Relaxed structures from a DFT study of an O vacancy near the interface of amorphous Al2O3 on amorphous InGa3Zn2O8

They can include metastable forms and reference structures, such as a clean host or a free molecule. Learned potentials proposed many of the starting structures, and made any amorphous part.

A reaction's end (Al52Ga30H2In10O157Zn20), relaxed in r2SCAN:
271
Lattice="11 0 0 0 11 0 0 0 25.3497" pbc="T T T"
Ga 8.366 3.908 0.235
O 7.862 9.375 0.228
O 0.28 9.905 0.287
In 2.519 3.898 0.429
Zn 7.552 0.33 0.717
Zn 3.611 0.67 0.682
O 5.618 7.192 0.754
Ga 9.581 9.09 0.929
Ga 5.541 5.233 0.966
Ga 3.427 7.335 1.011
O 5.785 3.191 1.21
O 3.682 5.465 1.161
O 8.942 5.464 1.171
O 1.506 7.724 1.203
In 10.976 6.189 1.254
O 8.978 2.821 1.615
O 2.986 2.285 1.672
Zn 10.922 2.868 1.692
O 3.284 10.095 1.724
O 0.354 0.986 1.768
Zn 1.432 9.703 1.906
O 8.97 10.555 2.136
O 6.257 0.353 2.185
O 0.775 4.461 2.329
O 9.853 7.797 2.328
Ga 6.023 2.098 2.627
O 5.993 5.498 2.812
Zn 8.291 6.4 2.777
O 3.912 7.809 2.787
O 7.248 7.987 3.131
Ga 10.271 0.38 3.159
Zn 8.686 3.673 3.279
Ga 5.606 7.278 3.334
Ga 3.835 9.851 3.448
Ga 2.804 2.009 3.452
In 7.268 10.007 3.467
O 0.358 9.829 3.596
O 4.626 2.541 3.869
O 7.264 2.462 3.944
Zn 4.748 4.578 3.913
O 0.924 6.712 3.878
Ga 10.689 8.071 3.965
O 2.854 0.34 4.124
Ga 1.244 4.805 4.084
O 9.984 1.859 4.279
O 8.707 5.234 4.316
Zn 2.77 7.131 4.33
O 5.401 9.751 4.394
O 1.736 2.939 4.58
O 3.081 5.205 4.689
O 8.634 10.684 4.923
O 2.927 8.911 5.036
Zn 1.583 10.352 5.117
Ga 8.28 1.523 5.213
O 5.131 7.204 5.166
Ga 5.449 2.447 5.574
O 5.869 4.256 5.635
O 10.008 7.996 5.641
O 0.492 4.684 5.828
Zn 10.681 2.889 5.855
Ga 4.598 8.839 5.972
O 6.616 1.139 6.102
In 7.782 4.973 6.212
Zn 4.762 5.853 6.428
O 8.727 2.855 6.512
In 2.409 3.853 6.54
Zn 10.706 6.31 6.593
In 9.087 9.572 6.684
O 0.504 10.309 6.655
O 4.018 2.43 6.755
O 4.507 10.437 6.986
O 7.051 9.152 7.18
O 0.921 2.428 7.426
O 1.31 7.054 7.423
Ga 6.285 10.805 7.377
O 9.155 5.719 7.498
Zn 1.515 0.564 7.73
O 6.282 5.991 7.664
Ga 0.818 8.744 7.713
O 3.597 5.086 7.766
O 4.179 8.024 7.781
O 8.802 0.248 8.069
Ga 4.428 1.908 8.468
In 8.004 2.215 8.498
O 10.099 8.878 8.47
O 6.106 1.152 8.701
Zn 2.82 6.701 8.7
Ga 3.831 9.771 8.66
In 6.158 7.812 8.762
O 1.99 9.565 8.817
O 3.125 0.737 8.899
Ga 5.422 4.829 8.963
O 7.097 3.991 9.13
Ga 0.311 2.72 9.182
Zn 8.757 5.125 9.278
O 9.608 3.218 9.565
O 5.459 9.67 9.601
O 0.196 0.881 9.719
O 4.478 3.29 9.681
O 1.53 3.963 9.776
Ga 9.562 10.915 9.764
Ga 9.535 7.918 9.926
O 4.841 6.286 9.994
O 7.787 7.391 9.963
Zn 1.841 0.036 10.329
O 10.075 6.23 10.337
Zn 6.322 0.156 10.554
O 8.2 0.982 10.567
O 1.994 6.95 10.568
Ga 3.004 3.36 10.756
O 9.854 9.491 10.996
In 0.721 5.377 11.218
O 2.883 9.782 11.28
O 2.381 1.764 11.467
In 9.06 2.624 11.697
Zn 7.836 6.403 11.695
Ga 4.409 6.342 11.793
Ga 2.119 8.265 11.871
O 5.263 0.789 12.003
O 3.307 4.742 11.974
O 0.015 3.463 12.112
O 8.325 4.613 12.101
O 6.063 6.881 12.44
Zn 3.556 0.138 12.471
Ga 0.983 1.647 12.733
O 3.46 7.497 12.928
O 8.493 7.898 12.916
Ga 9.858 9.123 12.859
O 10.175 1.17 12.978
O 0.605 8.321 13.034
H 4.615 2.911 13.079
Ga 5.878 1.935 13.273
O 0.582 5.662 13.33
O 7.614 2.446 13.36
O 1.853 0.115 13.473
Ga 6.755 8.263 13.535
Zn 3.424 3.87 13.703
Al 7.947 4.228 13.78
H 6.139 4.421 13.792
O 6.644 10.049 13.76
Al 0.17 4.064 13.904
O 1.531 2.857 14.014
Al 0.662 7.075 14.342
O 9.795 9.992 14.488
O 9.552 3.829 14.59
Ga 9.656 0.85 14.751
O 4.109 5.646 14.831
O 7.722 5.724 14.767
Al 3.742 7.49 14.752
O 5.761 7.52 15.026
O 3.387 9.318 15.038
O 5.558 1.442 15.092
Al 5.91 5.595 15.066
Al 2.03 10.507 15.1
O 2.095 6.869 15.3
Al 6.541 10.908 15.256
O 10.344 7.301 15.465
O 3.292 3.456 15.66
O 0.85 4.318 15.826
O 8.132 0.495 15.86
Al 1.589 2.542 15.864
Al 2.568 5.198 15.882
Al 8.729 6.604 15.946
O 2.4 0.965 16.028
O 10.701 1.896 15.973
Al 10.006 9.009 16.031
O 8.272 8.357 16.104
O 0.744 9.708 16.06
Al 4.855 2.745 16.175
O 5.911 4.186 16.318
Al 9.883 3.573 16.41
O 5.794 9.821 16.418
Al 6.564 8.177 16.703
Al 4.128 9.396 16.663
O 8.173 2.923 16.991
O 9.137 5.176 16.953
O 4.175 7.688 17.014
O 6.973 6.408 17.144
Al 7.382 4.527 17.306
Al 8.062 1.261 17.484
O 2.669 5.349 17.622
O 4.457 1.994 17.677
O 3.026 10.222 17.652
O 1.694 2.597 17.785
Al 1.275 9.655 17.773
Al 2.831 1.05 17.917
O 10.301 9.143 18.094
O 10.468 3.484 18.208
Al 3.003 7.019 18.156
O 1.528 7.989 18.239
O 6.645 0.619 18.308
Al 1.322 4.357 18.39
O 6.893 8.56 18.436
O 9.477 0.83 18.465
Al 0.057 1.815 18.516
O 1.034 0.237 18.58
O 0.251 5.75 18.626
Al 9.574 5.076 18.938
Al 7.375 6.883 18.916
Al 10.884 7.46 18.956
O 7.614 4.803 19.065
O 9.124 6.905 19.061
Al 5.27 1.584 19.224
Al 9.56 10.263 19.339
Al 6.482 10.077 19.363
O 3.534 0.964 19.669
O 4.84 9.376 19.692
O 3.582 6.817 19.789
O 6.087 2.939 20.137
O 2.012 4.253 20.094
O 6.086 6.473 20.08
O 0.59 1.919 20.242
O 8.064 10.058 20.213
Al 1.093 0.174 20.48
Al 6.283 4.731 20.508
O 5.856 0.492 20.622
O 2.214 9.769 20.597
O 9.883 4.73 20.671
O 0.294 7.54 20.681
Al 5.025 7.849 20.658
Al 3.89 10.499 20.684
Al 3.057 5.517 20.838
O 10.543 10.352 20.769
Al 1.407 3.043 21.263
O 4.487 4.626 21.399
Al 6.684 1.85 21.492
Al 0.136 5.862 21.525
Al 1.836 8.173 21.545
O 6.358 8.576 21.662
O 1.893 6.263 21.928
O 3.691 8.204 21.902
Al 7.712 9.578 21.893
O 8.363 2.357 21.987
O 7.296 4.898 22.035
Al 8.986 4.234 22.153
O 1.113 0.426 22.276
O 2.79 2.464 22.265
O 0.489 3.98 22.402
O 4.026 10.949 22.487
Al 10.729 10.194 22.594
Al 4.235 3.414 22.668
O 9.204 9.069 22.72
O 9.878 6.056 22.765
O 7.212 0.102 22.864
O 5.726 2.477 22.853
O 0.922 8.851 23.046
Al 2.587 0.837 23.054
Al 8.538 1.361 23.473
Al 6.664 5.773 23.451
O 5.089 6.394 23.463
Al 4.296 7.915 23.503
Al 5.481 10.806 23.536
Al 9.328 7.486 23.555
O 10.045 0.486 23.882
O 9.329 3.796 23.958
Al 0.095 3.978 24.083
O 7.665 7.115 24.06
O 5.454 9.152 24.173
O 4.112 3.499 24.43
O 2.164 0.559 24.706
O 2.959 8.015 24.65
Al 5.768 2.61 24.774
O 6.697 4.582 24.835
Al 1.133 8.397 24.791
O 5.183 0.875 24.906
O 7.594 1.924 24.875
O 0.976 5.178 25.009
O 10.346 7.71 24.995
O 0.567 2.604 25.093
Al 6.652 8.195 25.082
Al 0.454 0.758 25.24

A reaction's end (Al52Ga30H2In10O157Zn20), relaxed in r2SCAN:
271
Lattice="11 0 0 0 11 0 0 0 25.3497" pbc="T T T"
Ga 8.361 3.919 0.237
O 7.864 9.38 0.224
O 0.278 9.911 0.282
In 2.511 3.907 0.424
Zn 7.557 0.335 0.717
Zn 3.598 0.685 0.677
O 5.616 7.193 0.747
Ga 9.58 9.095 0.931
Ga 5.535 5.236 0.964
Ga 3.419 7.343 1.008
O 5.779 3.194 1.209
O 3.676 5.473 1.153
O 8.935 5.479 1.164
In 10.969 6.195 1.248
O 1.501 7.731 1.197
O 8.968 2.834 1.621
O 2.979 2.299 1.671
Zn 10.915 2.879 1.693
O 3.281 10.11 1.72
O 0.345 0.996 1.76
Zn 1.431 9.715 1.903
O 8.971 10.561 2.137
O 6.259 0.358 2.175
O 0.769 4.476 2.329
O 9.855 7.803 2.33
Ga 6.021 2.099 2.627
O 5.991 5.506 2.806
Zn 8.291 6.403 2.786
O 3.912 7.828 2.777
O 7.246 8.001 3.116
Ga 10.271 0.393 3.159
Zn 8.679 3.668 3.298
Ga 5.605 7.289 3.314
Ga 3.836 9.872 3.445
Ga 2.805 2.028 3.454
In 7.271 10.02 3.468
O 0.362 9.844 3.596
O 4.63 2.543 3.873
Zn 4.759 4.578 3.917
O 0.94 6.734 3.885
O 7.256 2.448 3.957
Ga 10.698 8.086 3.963
O 2.844 0.357 4.113
Ga 1.254 4.827 4.081
O 9.984 1.872 4.279
O 8.694 5.237 4.324
Zn 2.787 7.155 4.341
O 5.403 9.801 4.393
O 1.737 2.959 4.58
O 3.092 5.223 4.682
O 8.636 10.694 4.93
O 2.943 8.939 5.038
O 5.131 7.247 5.145
Zn 1.588 10.366 5.12
Ga 8.286 1.529 5.232
Ga 5.459 2.449 5.583
O 5.869 4.264 5.637
O 10.02 8.021 5.641
O 0.504 4.709 5.826
Zn 10.685 2.918 5.859
Ga 4.624 8.888 5.974
O 6.639 1.171 6.168
In 7.774 4.991 6.236
Zn 4.763 5.891 6.393
O 8.751 2.87 6.513
In 2.414 3.872 6.542
Zn 10.726 6.337 6.589
O 4.011 2.443 6.749
In 9.073 9.573 6.688
O 0.53 10.337 6.673
O 4.527 10.479 7.001
O 7.04 9.164 7.178
O 0.915 2.467 7.449
O 1.318 7.084 7.436
O 9.167 5.761 7.486
Ga 6.303 10.826 7.458
O 6.277 6.051 7.629
Zn 1.511 0.609 7.735
O 3.612 5.121 7.74
Ga 0.835 8.776 7.731
O 4.189 8.069 7.777
O 8.757 0.241 8.087
Ga 4.412 1.931 8.468
In 7.997 2.225 8.486
O 10.108 8.918 8.478
Zn 2.846 6.743 8.699
Ga 3.838 9.804 8.669
O 6.09 1.197 8.753
In 6.159 7.842 8.768
O 3.111 0.751 8.895
Ga 5.392 4.858 8.903
O 2.003 9.549 8.872
O 7.092 4.032 8.992
Ga 0.309 2.73 9.219
Zn 8.786 5.129 9.249
O 9.594 3.229 9.572
O 5.487 9.735 9.6
O 0.184 0.878 9.726
O 4.427 3.331 9.651
O 1.544 3.961 9.811
Ga 9.544 10.917 9.779
O 4.835 6.326 9.948
Ga 9.549 7.926 9.911
O 7.8 7.402 9.954
Zn 1.851 0.039 10.343
O 10.107 6.244 10.303
O 8.193 0.997 10.585
O 2.059 6.953 10.594
Zn 6.261 0.25 10.651
Ga 3.013 3.358 10.824
O 9.821 9.483 11.017
In 0.739 5.386 11.203
O 2.949 9.819 11.302
H 5.771 4.003 11.36
H 6.463 4.271 11.417
O 2.361 1.75 11.479
In 9.05 2.594 11.717
Ga 4.398 6.358 11.746
Zn 7.856 6.429 11.674
Ga 2.171 8.3 11.873
O 3.357 4.745 12.023
O 5.242 0.997 12.081
O 0.009 3.421 12.101
O 8.437 4.673 12.119
O 6.068 6.874 12.394
Zn 3.575 0.216 12.499
Ga 0.959 1.607 12.751
O 3.494 7.499 12.941
Ga 9.861 9.089 12.872
O 10.13 1.136 13.01
O 8.516 7.829 12.991
O 0.627 8.302 13.003
Ga 5.694 2.287 13.345
O 0.617 5.627 13.295
O 7.548 2.584 13.393
O 1.833 0.066 13.464
Ga 6.733 8.236 13.497
Zn 4.077 3.974 13.695
O 6.646 10.019 13.684
Al 8.119 4.225 13.776
Al 0.236 4.029 13.874
O 1.441 2.757 14.067
Al 0.717 7.043 14.285
O 9.819 9.932 14.517
O 9.633 3.896 14.615
Ga 9.68 0.789 14.79
O 7.528 5.58 14.753
Al 3.768 7.497 14.76
O 4.233 5.667 14.925
O 3.407 9.315 15.036
O 5.536 1.412 15.11
O 5.794 7.602 15.058
Al 2.04 10.486 15.093
Al 6.518 10.926 15.153
O 2.135 6.809 15.252
O 10.379 7.229 15.39
O 3.278 3.456 15.643
Al 5.889 5.792 15.588
O 8.116 0.449 15.825
Al 8.771 6.514 15.773
Al 1.612 2.522 15.852
O 0.851 4.299 15.875
Al 2.58 5.144 15.864
O 2.399 0.933 16.04
O 10.681 1.859 16.027
Al 10.055 8.93 16.038
O 8.325 8.231 16.096
O 0.78 9.645 16.059
Al 4.816 2.696 16.158
Al 9.929 3.563 16.418
O 5.899 4.117 16.394
O 5.824 9.852 16.393
Al 6.638 8.258 16.684
Al 4.159 9.399 16.654
O 9.067 5.166 16.906
O 8.212 2.865 16.977
O 4.147 7.679 16.985
O 6.785 6.38 17.115
Al 7.401 4.402 17.331
Al 8.057 1.202 17.453
O 2.674 5.341 17.611
O 4.434 1.972 17.684
O 3.052 10.199 17.664
O 1.684 2.577 17.785
Al 1.309 9.634 17.772
Al 2.825 1.032 17.922
Al 2.995 7.007 18.145
O 10.288 9.107 18.072
O 10.451 3.483 18.213
O 1.52 7.968 18.242
O 6.643 0.606 18.314
O 9.47 0.79 18.447
Al 1.311 4.35 18.354
O 6.917 8.556 18.418
Al 0.046 1.794 18.481
O 1.034 0.213 18.565
O 0.225 5.742 18.585
Al 9.565 5.071 18.948
Al 7.343 6.853 18.889
Al 10.866 7.444 18.945
O 9.093 6.883 19.044
O 7.606 4.794 19.051
Al 5.259 1.568 19.221
Al 9.557 10.234 19.329
Al 6.484 10.073 19.369
O 3.521 0.945 19.681
O 4.848 9.36 19.688
O 3.574 6.812 19.782
O 6.079 2.931 20.13
O 1.984 4.256 20.077
O 6.071 6.458 20.067
O 0.575 1.902 20.219
O 8.065 10.041 20.215
Al 1.09 0.162 20.464
Al 6.253 4.72 20.516
O 5.852 0.481 20.622
O 2.206 9.748 20.584
O 9.87 4.727 20.673
O 0.281 7.515 20.67
Al 5.019 7.836 20.66
Al 3.882 10.475 20.684
Al 3.04 5.508 20.822
O 10.545 10.328 20.755
Al 1.389 3.033 21.241
O 4.472 4.617 21.386
Al 6.676 1.842 21.488
Al 0.132 5.847 21.532
Al 1.826 8.161 21.536
O 6.358 8.557 21.658
O 1.89 6.258 21.925
O 3.686 8.205 21.896
Al 7.705 9.568 21.895
O 8.353 2.356 21.984
O 7.282 4.897 22.03
Al 8.97 4.228 22.154
O 1.108 0.417 22.26
O 2.776 2.463 22.25
O 0.483 3.976 22.393
O 4.017 10.942 22.483
Al 10.725 10.189 22.583
Al 4.22 3.408 22.662
O 9.2 9.066 22.718
O 5.715 2.476 22.845
O 9.874 6.051 22.769
O 7.204 0.099 22.86
Al 2.578 0.836 23.042
O 0.915 8.843 23.037
Al 6.657 5.776 23.45
O 5.08 6.393 23.449
Al 8.531 1.359 23.47
Al 4.292 7.916 23.499
Al 5.472 10.809 23.536
Al 9.325 7.484 23.556
O 10.041 0.487 23.871
O 9.32 3.795 23.955
Al 0.086 3.982 24.076
O 7.659 7.117 24.056
O 5.454 9.152 24.168
O 4.103 3.5 24.424
O 2.956 8.022 24.645
O 2.154 0.568 24.696
Al 5.762 2.612 24.771
O 6.69 4.583 24.831
Al 1.129 8.402 24.787
O 5.171 0.881 24.901
O 7.588 1.923 24.871
O 0.968 5.183 25
O 10.342 7.715 24.994
O 0.556 2.611 25.09
Al 6.652 8.2 25.082
Al 0.446 0.765 25.235

A reaction's end (Al52Ga30H2In10O157Zn20), relaxed in r2SCAN:
271
Lattice="11 0 0 0 11 0 0 0 25.3497" pbc="T T T"
Ga 8.372 3.902 0.235
O 7.872 9.373 0.235
O 0.298 9.905 0.286
In 2.523 3.894 0.435
Zn 7.568 0.338 0.713
Zn 3.625 0.659 0.69
O 5.615 7.177 0.741
Ga 9.594 9.085 0.933
Ga 5.542 5.222 0.987
Ga 3.435 7.331 1.031
O 5.787 3.187 1.219
O 3.683 5.458 1.17
O 8.948 5.463 1.156
O 1.513 7.719 1.21
In 10.982 6.183 1.254
O 8.99 2.815 1.611
O 3.005 2.281 1.676
Zn 10.933 2.874 1.697
O 3.306 10.074 1.723
O 0.369 0.991 1.768
Zn 1.451 9.695 1.909
O 8.987 10.551 2.132
O 6.264 0.348 2.166
O 0.788 4.468 2.336
O 9.863 7.787 2.333
Ga 6.01 2.084 2.637
O 5.987 5.488 2.83
Zn 8.298 6.38 2.773
O 3.921 7.796 2.811
O 7.255 7.972 3.117
Ga 10.288 0.375 3.154
Zn 8.689 3.625 3.296
Ga 5.615 7.267 3.365
In 7.282 9.997 3.44
Ga 2.806 2.007 3.456
Ga 3.85 9.832 3.456
O 0.371 9.821 3.593
O 4.628 2.52 3.896
Zn 4.759 4.559 3.949
O 0.957 6.72 3.902
O 7.258 2.422 3.951
Ga 10.706 8.063 3.967
O 2.863 0.331 4.106
Ga 1.271 4.811 4.093
O 9.961 1.845 4.265
O 8.704 5.207 4.306
Zn 2.796 7.139 4.405
O 5.43 9.753 4.38
O 1.734 2.941 4.573
O 3.096 5.204 4.732
O 8.619 10.665 4.93
O 2.984 8.925 5.073
Zn 1.611 10.343 5.11
Ga 8.257 1.495 5.236
O 5.16 7.201 5.194
Ga 5.427 2.41 5.619
O 9.998 7.975 5.635
O 5.867 4.224 5.655
Zn 10.7 2.865 5.802
O 0.494 4.676 5.829
Ga 4.704 8.871 5.996
O 6.627 1.152 6.204
In 7.777 4.963 6.2
O 8.737 2.842 6.507
Zn 4.776 5.844 6.454
In 2.381 3.868 6.598
Zn 10.698 6.288 6.596
O 0.49 10.326 6.614
In 9.009 9.505 6.663
O 3.987 2.449 6.792
O 4.553 10.469 7.001
O 6.972 9.078 7.107
O 0.881 2.381 7.369
O 1.303 7.075 7.371
O 9.151 5.686 7.495
Ga 6.338 10.783 7.536
Ga 0.81 8.766 7.646
Zn 1.538 0.556 7.696
O 6.284 5.948 7.693
O 3.6 5.109 7.808
O 4.209 8.036 7.807
O 8.566 0.152 8.094
In 7.926 2.246 8.446
Ga 4.391 1.937 8.513
O 10.105 8.927 8.459
Ga 3.846 9.787 8.642
Zn 2.817 6.76 8.67
O 6.065 1.217 8.776
In 6.191 7.781 8.788
O 1.996 9.564 8.76
O 3.107 0.734 8.917
Ga 5.372 4.826 9.028
Ga 0.212 2.656 9.113
O 7.042 3.986 9.236
Zn 8.679 5.182 9.294
O 9.522 3.174 9.522
O 5.553 9.733 9.506
O 0.109 0.808 9.628
O 1.469 3.859 9.646
Ga 9.483 10.857 9.745
O 4.39 3.296 9.76
O 7.916 7.293 9.858
Ga 9.661 7.873 9.892
O 4.912 6.338 10.039
O 10.151 6.185 10.329
Zn 1.759 10.95 10.285
O 1.957 7.013 10.461
Zn 6.287 0.183 10.604
O 8.167 0.929 10.62
Ga 2.845 3.226 10.755
O 9.861 9.449 11.011
In 0.847 5.344 11.147
O 2.922 9.759 11.234
O 2.237 1.617 11.453
In 8.972 2.62 11.629
Zn 7.994 6.579 11.747
Ga 2.247 8.198 11.823
Ga 4.881 6.526 11.87
O 5.186 0.826 12.032
O 10.931 3.373 11.989
O 2.729 4.551 11.989
O 8.36 4.731 12.108
O 6.316 7.615 12.115
Zn 3.464 0.15 12.444
H 5.3 5.156 12.575
Ga 0.899 1.587 12.778
O 3.59 7.439 12.908
Ga 10.005 9.147 12.883
O 10.065 1.164 13.039
O 0.731 8.311 13.014
O 8.687 7.88 13.141
H 4.694 3.068 13.22
Ga 5.823 1.938 13.297
O 7.495 2.639 13.345
O 0.436 5.644 13.272
O 1.786 0.064 13.492
Zn 3.82 4.426 13.512
Ga 6.932 8.489 13.586
Al 0.089 4.005 13.663
Al 8.095 4.268 13.758
O 6.809 10.264 13.797
O 1.281 2.805 14.099
Al 0.69 7.027 14.264
O 9.607 3.896 14.611
O 9.889 9.973 14.551
O 7.538 5.643 14.721
Al 3.775 7.531 14.745
Ga 9.704 0.814 14.836
O 4.262 5.729 14.966
O 5.852 7.678 15.009
O 3.418 9.339 15.021
O 5.549 1.486 15.118
Al 2.043 10.509 15.12
O 2.139 6.78 15.181
Al 6.573 0.02 15.32
O 10.427 7.266 15.443
O 3.269 3.505 15.556
Al 5.924 5.864 15.582
Al 8.807 6.56 15.741
O 8.175 0.495 15.929
Al 1.58 2.554 15.867
Al 2.569 5.167 15.904
O 2.42 0.98 16.026
O 10.686 1.882 16.078
O 0.873 4.309 16.134
O 8.343 8.272 16.093
Al 10.096 8.961 16.071
O 0.814 9.669 16.103
Al 4.789 2.782 16.154
O 5.93 4.158 16.331
Al 9.965 3.607 16.437
O 5.828 9.882 16.433
Al 4.163 9.421 16.648
Al 6.662 8.287 16.701
O 9.069 5.206 16.878
O 8.223 2.908 17.004
O 4.155 7.703 16.959
O 6.779 6.421 17.116
Al 7.415 4.445 17.319
Al 8.105 1.267 17.539
O 2.738 5.376 17.633
O 4.453 2.028 17.673
O 3.07 10.237 17.655
O 1.705 2.569 17.818
Al 1.336 9.658 17.811
Al 2.841 1.067 17.928
O 10.305 9.128 18.092
Al 3.031 7.039 18.162
O 6.658 0.635 18.317
O 10.441 3.499 18.252
Al 1.296 4.381 18.265
O 1.55 7.988 18.258
O 6.939 8.582 18.431
O 9.497 0.824 18.52
Al 0.071 1.822 18.521
O 1.049 0.227 18.597
O 0.226 5.773 18.567
Al 7.359 6.875 18.907
O 7.611 4.835 19.041
Al 9.58 5.093 18.966
Al 10.882 7.463 18.956
O 9.106 6.907 19.062
Al 5.279 1.599 19.218
Al 6.499 10.096 19.391
Al 9.58 10.248 19.358
O 3.56 0.965 19.668
O 4.864 9.377 19.695
O 3.601 6.844 19.797
O 1.975 4.289 20.045
O 6.107 2.954 20.126
O 6.089 6.484 20.085
O 8.081 10.059 20.231
O 0.591 1.91 20.256
Al 1.097 0.173 20.495
Al 6.261 4.742 20.525
O 5.876 0.505 20.623
O 2.226 9.767 20.587
O 9.882 4.745 20.685
O 0.302 7.524 20.679
Al 5.033 7.858 20.683
Al 3.9 10.499 20.687
Al 3.047 5.518 20.801
O 10.562 10.326 20.784
Al 1.414 3.072 21.227
O 4.478 4.623 21.37
Al 6.692 1.864 21.492
Al 0.155 5.854 21.546
Al 1.847 8.172 21.547
O 6.37 8.588 21.669
O 1.917 6.27 21.926
O 3.7 8.23 21.915
Al 7.727 9.583 21.912
O 8.369 2.365 21.986
O 7.294 4.905 22.036
O 2.788 2.475 22.243
Al 8.984 4.243 22.161
O 1.127 0.408 22.289
O 0.512 4.001 22.395
O 4.038 10.963 22.483
Al 10.743 10.186 22.611
Al 4.23 3.425 22.662
O 9.214 9.067 22.736
O 5.728 2.497 22.845
O 9.888 6.055 22.779
O 7.221 0.106 22.874
O 0.932 8.837 23.05
Al 2.597 0.853 23.054
O 5.09 6.39 23.428
Al 8.55 1.37 23.474
Al 6.665 5.772 23.463
Al 4.3 7.911 23.515
Al 5.488 10.805 23.539
Al 9.333 7.483 23.569
O 10.054 0.489 23.886
O 9.341 3.788 23.953
Al 0.107 3.981 24.077
O 7.666 7.114 24.067
O 5.46 9.15 24.18
O 4.109 3.502 24.424
O 2.181 0.571 24.708
O 2.968 8.006 24.663
Al 5.77 2.618 24.773
O 6.697 4.576 24.838
Al 1.145 8.39 24.798
O 5.188 0.884 24.899
O 7.6 1.933 24.872
O 0.984 5.179 25.007
O 10.354 7.711 25.003
O 0.578 2.608 25.092
Al 6.658 8.196 25.094
Al 0.47 0.761 25.244
